Relaxed point defects in HgSnScInS6 (I41md)

Each is one defect in a periodic cell, named by the atoms that it adds and removes. Nearby atoms may have rearranged, and its site needn't be the most stable one. Unless it was free, the lattice is the bulk crystal's, which may come from another functional.

One interstitial Ag atom (AgHg8In8S48Sc8Sn8), relaxed in r2SCAN+rVV10 with the lattice free:
81
Lattice="7.6311 7.6391 0 7.6369 -7.6449 0 -11.4553 11.4673 -16.1292" pbc="T T T"
S -9.682 11.46 -16.056
S -5.593 11.468 -16.056
S -2.047 11.468 -16.058
S 2.041 11.454 -16.058
Hg -7.611 7.643 -14.576
Hg -0.026 7.64 -14.576
S -3.817 5.645 -13.596
S -3.82 9.638 -13.596
S 3.814 9.698 -13.597
S -3.82 13.224 -13.597
Sc -1.996 3.868 -13.433
S 0.022 5.501 -13.365
S -7.659 9.782 -13.365
S 0.018 9.779 -13.366
Sc -5.642 11.415 -13.433
Sc -1.998 11.413 -13.434
Sc 1.992 11.509 -13.434
S -0.024 13.143 -13.366
Ag 3.815 7.639 -12.139
S -1.723 3.794 -10.873
S 1.723 3.844 -10.873
S 1.72 11.435 -10.874
S -1.726 11.486 -10.874
In 0.054 1.826 -10.765
In -0.055 5.812 -10.765
In -0.056 9.468 -10.765
In 0.05 13.453 -10.766
S -5.761 7.643 -10.594
S -1.876 7.64 -10.594
S 1.799 7.64 -10.594
S 5.832 7.637 -10.594
Hg -3.818 3.846 -9.545
Hg 3.817 3.792 -9.545
S -0.002 1.778 -8.109
S 0.002 5.86 -8.109
S 7.63 5.856 -8.109
S 0.001 9.421 -8.109
Sn 1.9 -0.004 -8.044
S 3.817 1.768 -7.984
S -3.818 5.869 -7.984
S 3.815 5.873 -7.997
Sn -1.9 7.641 -8.044
Sn 1.897 7.64 -8.005
Sn 5.734 7.637 -8.005
S 3.816 9.404 -7.997
Hg 0 3.819 -6.463
Hg 7.634 3.816 -6.457
S 2.003 -0.005 -5.519
S 5.633 -0.002 -5.519
S 2 7.639 -5.49
S 5.631 7.638 -5.49
Sc 3.821 -1.797 -5.355
Sc 3.816 1.79 -5.355
Sc 3.815 5.842 -5.359
Sc 3.816 9.435 -5.359
S -2.154 3.821 -5.311
S 2.153 3.817 -5.311
S 5.475 3.817 -5.319
S 9.793 3.815 -5.319
S 3.819 -2.116 -2.802
S 3.817 2.109 -2.802
S 11.451 2.108 -2.804
S 3.817 5.525 -2.804
In 5.84 -3.825 -2.717
In 1.797 3.818 -2.717
In 5.831 3.817 -2.723
In 9.436 3.815 -2.723
S 7.633 1.956 -2.577
S 7.635 5.676 -2.577
S 7.637 -1.964 -2.544
S 0 1.957 -2.544
Hg 3.818 -0.003 -1.521
Hg 11.452 -0.006 -1.527
S 5.859 -3.825 -0.054
S 9.414 -3.826 -0.054
Sn 7.637 -5.733 -0.004
Sn 7.637 -1.919 -0.004
Sn 7.634 1.911 -0.048
S 5.862 3.816 -0.043
S 9.405 3.816 -0.043
Sn 7.633 5.721 -0.048
